Relaxed structures from a DFT study of the etch step (*O)2SiF2 + FNO(g) → (*O)SiF3 + *ONO (FNO breaking the Si-O back bond; once the site has reacted with 1 HF) on amorphous SiO2 with 4.1 OH per nm²

They can include metastable forms, forms that only their symmetry keeps from distorting, and reference structures, such as a clean host or a free molecule. Many lattices were held, and may come from another functional. Learned potentials proposed many of the starting structures, and made any amorphous part.

A slab (3 F, 12 H, 1 N, 60 O and 29 Si atoms), relaxed in r2SCAN+rVV10 with the first 34 atoms held:
105
Lattice="12.0481 0 0 -0.1842 12.0409 0 0 0 25" pbc="T T F"
H 6.495 8.504 6
H 1.397 2.37 6.221
H 5.891 4.253 6.189
H 11.44 11.547 6.235
O 0.269 11.591 6.618
O 0.771 2.226 6.933
O 8.161 3.645 7.092
H 10.633 4.226 7.212
Si 6.606 3.958 7.436
Si 6.571 8.685 7.449
Si 0.771 0.764 7.654
O 7.192 10.182 7.744
H 2.94 4.14 7.884
Si 9.444 3.98 8.027
O 5.941 2.668 8.148
O 7.549 7.546 8.092
O 5.076 8.57 8.086
O 2.237 0.405 8.21
O 6.488 5.182 8.481
O 9.145 0.083 8.704
O 11.695 0.874 8.784
O 9.067 5.368 8.81
O 3.884 10.753 8.875
O 9.703 2.679 8.951
Si 7.654 6.183 8.968
Si 7.948 10.878 9.001
Si 3.326 0.06 9.347
Si 10.2 1.178 9.301
Si 4.285 9.267 9.312
O 8.806 9.659 9.647
O 2.968 8.441 9.835
O 6.863 11.426 10.101
O 5.329 9.28 10.562
O 2.308 11.819 10.685
Si 2.971 4.268 9.349
O 2.984 5.866 9.489
Si 5.353 2.51 9.64
O 4.477 1.151 9.659
O 4.343 3.71 10.007
O 1.748 3.562 10.178
O 7.343 6.442 10.541
O 6.633 2.62 10.613
Si 2.866 7.018 10.586
O 10.268 1.025 10.905
Si 9.251 9.522 11.208
O 1.453 6.781 11.343
O 10.804 9.867 11.423
O 4.168 7.034 11.567
Si 1.303 3.245 11.716
Si 7.146 11.561 11.715
O 11.738 3.072 11.752
O 9.074 3.151 11.829
O 8.972 8.039 11.768
Si 7.549 2.572 11.946
Si 4.969 8.417 11.916
Si 10.396 2.209 12.01
Si 7.652 7.128 11.965
O 8.376 10.581 12.058
Si 2.048 0.26 12.153
O 7.734 0.996 12.22
O 2.022 1.884 12.256
O 0.363 11.749 12.315
O 6.415 8.036 12.506
O 1.707 4.517 12.66
Si 11.636 10.389 12.7
O 5.939 11.195 12.742
Si 1.234 6.072 12.792
O 3.982 9.248 12.877
O 0.578 9.19 13.122
O 6.817 3.343 13.162
O 7.909 6.054 13.158
H 7.102 4.267 13.26
O 2.786 11.605 13.29
O 11.761 6.136 13.355
O 10.438 1.532 13.475
O 2.075 7.04 13.808
O 10.666 10.882 13.916
Si 3.416 10.276 13.989
F 4.309 2.512 14.332
Si 1.309 8.388 14.344
Si 6.024 11.336 14.378
Si 10.769 0.344 14.521
Si 8.263 6.46 14.726
O 9.73 7.139 14.725
O 6.313 0.865 14.812
Si 11.244 6.601 14.85
O 2.37 9.456 14.929
O 4.628 10.754 14.936
O 7.238 10.477 15
H 7.201 8.402 15.209
O 0.094 0.658 15.314
O 0.158 7.834 15.341
H 8.034 10.969 15.278
Si 5.354 2.007 15.382
O 7.165 7.444 15.36
H 0.354 1.57 15.464
O 9.466 0.226 15.559
O 8.385 5.074 15.562
H 7.609 4.539 15.764
F 6.208 3.223 15.918
O 11.331 5.365 15.89
H 10.48 4.958 16.098
N 9.257 1.482 16.387
F 4.542 1.488 16.62
O 8.328 1.376 17.057

A slab (3 F, 12 H, 1 N, 60 O and 29 Si atoms), relaxed in r2SCAN+rVV10 with the first 34 atoms held:
105
Lattice="12.0481 0 0 -0.1842 12.0409 0 0 0 25" pbc="T T F"
H 6.495 8.504 6
H 1.397 2.37 6.221
H 5.891 4.253 6.189
H 11.44 11.547 6.235
O 0.269 11.591 6.618
O 0.771 2.226 6.933
O 8.161 3.645 7.092
H 10.633 4.226 7.212
Si 6.606 3.958 7.436
Si 6.571 8.685 7.449
Si 0.771 0.764 7.654
O 7.192 10.182 7.744
H 2.94 4.14 7.884
Si 9.444 3.98 8.027
O 5.941 2.668 8.148
O 7.549 7.546 8.092
O 5.076 8.57 8.086
O 2.237 0.405 8.21
O 6.488 5.182 8.481
O 9.145 0.083 8.704
O 11.695 0.874 8.784
O 9.067 5.368 8.81
O 3.884 10.753 8.875
O 9.703 2.679 8.951
Si 7.654 6.183 8.968
Si 7.948 10.878 9.001
Si 3.326 0.06 9.347
Si 10.2 1.178 9.301
Si 4.285 9.267 9.312
O 8.806 9.659 9.647
O 2.968 8.441 9.835
O 6.863 11.426 10.101
O 5.329 9.28 10.562
O 2.308 11.819 10.685
Si 2.954 4.263 9.347
O 2.959 5.862 9.48
Si 5.348 2.518 9.647
O 4.477 1.152 9.659
O 4.327 3.712 10
O 1.73 3.552 10.174
O 7.357 6.47 10.532
Si 2.868 7.014 10.58
O 6.595 2.646 10.662
O 10.258 1.033 10.906
Si 9.27 9.54 11.198
O 1.458 6.783 11.345
O 10.823 9.899 11.389
O 4.182 7.016 11.546
Si 1.292 3.231 11.714
Si 7.149 11.551 11.714
O 11.726 3.062 11.771
O 9.005 8.062 11.764
O 9.048 3.144 11.894
Si 4.983 8.396 11.907
Si 10.377 2.203 12.026
Si 7.515 2.569 11.996
Si 7.69 7.141 11.956
O 8.394 10.59 12.056
Si 2.061 0.255 12.158
O 7.728 0.983 12.207
O 2.025 1.879 12.258
O 0.374 11.756 12.334
O 6.43 8.019 12.508
O 1.707 4.505 12.652
Si 11.644 10.39 12.683
O 5.954 11.152 12.747
Si 1.226 6.054 12.778
O 3.973 9.209 12.864
O 8.023 6.073 13.109
O 0.579 9.177 13.082
O 6.747 3.272 13.222
O 11.739 6.102 13.323
O 2.803 11.584 13.285
O 10.434 1.503 13.482
H 7.272 3.804 13.847
O 2.038 7.017 13.823
O 10.672 10.853 13.909
Si 3.41 10.238 13.975
F 4.2 2.299 14.324
Si 1.274 8.38 14.324
Si 6.032 11.254 14.384
Si 10.761 0.313 14.52
Si 8.232 6.283 14.711
O 6.297 0.773 14.861
Si 11.312 6.493 14.857
O 2.341 9.44 14.913
O 4.63 10.671 14.932
O 9.744 6.807 14.958
O 7.244 10.389 15.005
O 0.07 0.639 15.338
O 8.027 4.781 15.312
O 0.085 7.851 15.297
H 7.235 8.244 15.268
H 8.04 10.887 15.269
H 0.365 1.552 15.391
Si 5.227 1.828 15.406
O 7.186 7.287 15.41
O 9.455 0.171 15.553
O 11.735 5.218 15.77
F 5.965 3.081 16.015
H 7.354 4.633 15.983
N 9.231 1.422 16.383
F 4.391 1.22 16.59
H 11.491 5.223 16.698
O 8.313 1.297 17.065

A slab (3 F, 12 H, 1 N, 60 O and 29 Si atoms), relaxed in r2SCAN+rVV10 with the first 34 atoms held:
105
Lattice="12.0481 0 0 -0.1842 12.0409 0 0 0 25" pbc="T T F"
H 6.495 8.504 6
H 1.397 2.37 6.221
H 5.891 4.253 6.189
H 11.44 11.547 6.235
O 0.269 11.591 6.618
O 0.771 2.226 6.933
O 8.161 3.645 7.092
H 10.633 4.226 7.212
Si 6.606 3.958 7.436
Si 6.571 8.685 7.449
Si 0.771 0.764 7.654
O 7.192 10.182 7.744
H 2.94 4.14 7.884
Si 9.444 3.98 8.027
O 5.941 2.668 8.148
O 7.549 7.546 8.092
O 5.076 8.57 8.086
O 2.237 0.405 8.21
O 6.488 5.182 8.481
O 9.145 0.083 8.704
O 11.695 0.874 8.784
O 9.067 5.368 8.81
O 3.884 10.753 8.875
O 9.703 2.679 8.951
Si 7.654 6.183 8.968
Si 7.948 10.878 9.001
Si 3.326 0.06 9.347
Si 10.2 1.178 9.301
Si 4.285 9.267 9.312
O 8.806 9.659 9.647
O 2.968 8.441 9.835
O 6.863 11.426 10.101
O 5.329 9.28 10.562
O 2.308 11.819 10.685
Si 2.952 4.262 9.352
O 2.961 5.862 9.491
Si 5.351 2.516 9.646
O 4.479 1.15 9.66
O 4.324 3.705 10.003
O 1.724 3.565 10.19
O 7.359 6.48 10.527
O 6.613 2.646 10.639
Si 2.87 7.018 10.585
O 10.262 1.029 10.905
Si 9.278 9.542 11.194
O 1.459 6.791 11.355
O 10.835 9.9 11.373
O 4.179 7.024 11.557
Si 1.292 3.234 11.731
Si 7.158 11.556 11.712
O 11.732 3.037 11.801
O 9.012 8.067 11.769
O 9.056 3.134 11.914
Si 4.994 8.398 11.911
Si 10.375 2.182 12.044
Si 7.513 2.574 11.988
Si 7.699 7.138 11.956
O 8.413 10.599 12.056
Si 2.074 0.267 12.159
O 7.735 0.987 12.191
O 2.057 1.891 12.26
O 0.383 11.771 12.343
O 6.439 8.014 12.508
O 1.695 4.515 12.67
Si 11.661 10.393 12.663
Si 1.222 6.068 12.789
O 5.982 11.144 12.76
O 4 9.219 12.881
O 8.036 6.052 13.083
O 0.616 9.192 13.052
O 6.697 3.283 13.169
O 2.822 11.598 13.282
O 11.745 6.132 13.356
O 10.424 1.454 13.487
O 2.047 7.026 13.836
H 7.203 3.703 13.89
O 10.681 10.824 13.897
Si 3.447 10.267 13.978
Si 1.296 8.408 14.308
Si 6.115 11.161 14.401
Si 10.761 0.282 14.531
Si 8.26 6.197 14.686
Si 11.309 6.543 14.891
O 2.358 9.473 14.908
O 7.223 10.093 14.93
H 8.143 10.388 14.927
O 4.663 10.704 14.943
O 6.662 0.607 15.01
O 9.735 6.822 14.957
N 5.4 1.53 15.183
O 8.116 4.645 15.154
O 0.07 0.736 15.295
O 0.099 7.906 15.287
H 7.153 8.072 15.287
O 7.162 7.112 15.425
O 9.518 0.141 15.589
O 5.673 2.452 15.797
O 11.607 5.347 15.943
H 0.385 0.211 16.036
H 8.298 4.343 16.047
H 0.467 5.112 16.148
F 8.548 2.304 16.758
Si 9.015 0.814 16.947
F 7.673 12.031 17.595
F 10.202 0.851 17.98

A slab (3 F, 12 H, 1 N, 60 O and 29 Si atoms), relaxed in r2SCAN+rVV10 with the first 34 atoms held:
105
Lattice="12.0481 0 0 -0.1842 12.0409 0 0 0 25" pbc="T T F"
H 6.495 8.504 6
H 1.397 2.37 6.221
H 5.891 4.253 6.189
H 11.44 11.547 6.236
O 0.269 11.59 6.618
O 0.771 2.226 6.933
O 8.161 3.645 7.092
H 10.634 4.226 7.212
Si 6.606 3.958 7.436
Si 6.571 8.685 7.449
Si 0.771 0.764 7.654
O 7.192 10.182 7.744
H 2.94 4.14 7.884
Si 9.444 3.98 8.027
O 5.941 2.668 8.148
O 7.549 7.546 8.092
O 5.076 8.57 8.086
O 2.237 0.405 8.21
O 6.488 5.182 8.481
O 9.145 0.083 8.704
O 11.695 0.874 8.784
O 9.067 5.368 8.81
O 3.884 10.753 8.875
O 9.703 2.679 8.951
Si 7.654 6.183 8.968
Si 7.948 10.878 9
Si 3.326 0.06 9.346
Si 10.2 1.178 9.301
Si 4.285 9.267 9.312
O 8.806 9.659 9.647
O 2.968 8.441 9.835
O 6.863 11.426 10.101
O 5.329 9.28 10.562
O 2.308 11.819 10.685
Si 2.952 4.263 9.347
O 2.956 5.862 9.48
Si 5.348 2.518 9.647
O 4.477 1.152 9.66
O 4.325 3.712 9.999
O 1.727 3.552 10.174
O 7.359 6.47 10.532
Si 2.868 7.014 10.58
O 6.594 2.649 10.663
O 10.258 1.033 10.906
Si 9.271 9.542 11.198
O 1.457 6.784 11.346
O 10.824 9.901 11.387
O 4.182 7.015 11.546
Si 1.291 3.231 11.715
Si 7.149 11.551 11.714
O 11.726 3.059 11.774
O 9.007 8.064 11.764
O 9.047 3.143 11.894
Si 4.985 8.394 11.906
Si 10.374 2.201 12.028
Si 7.513 2.571 11.997
Si 7.693 7.141 11.957
O 8.397 10.593 12.055
Si 2.063 0.256 12.158
O 7.725 0.983 12.206
O 2.027 1.879 12.258
O 0.374 11.758 12.336
O 6.431 8.016 12.508
O 1.705 4.505 12.652
Si 11.645 10.392 12.682
O 5.957 11.147 12.747
Si 1.224 6.054 12.778
O 3.974 9.207 12.864
O 8.031 6.072 13.106
O 0.579 9.179 13.08
O 6.744 3.271 13.223
O 11.735 6.102 13.322
O 2.805 11.583 13.283
O 10.43 1.501 13.483
O 2.034 7.018 13.824
H 7.265 3.8 13.855
O 10.672 10.853 13.908
Si 3.412 10.237 13.974
F 4.206 2.29 14.33
Si 1.274 8.383 14.323
Si 6.036 11.247 14.384
Si 10.756 0.311 14.523
Si 8.238 6.274 14.709
O 6.306 0.766 14.861
Si 11.319 6.493 14.859
O 2.343 9.44 14.912
O 4.632 10.67 14.931
O 9.749 6.796 14.962
O 7.246 10.377 15.004
O 0.064 0.64 15.344
O 8.027 4.767 15.296
O 0.085 7.856 15.298
H 7.241 8.233 15.274
H 8.043 10.874 15.267
H 0.36 1.552 15.395
Si 5.238 1.821 15.409
O 7.191 7.275 15.411
O 9.45 0.161 15.554
O 11.761 5.224 15.772
F 5.979 3.072 16.017
H 7.385 4.622 15.997
N 9.227 1.394 16.414
F 4.407 1.214 16.596
H 11.698 5.307 16.726
O 8.3 1.26 17.081
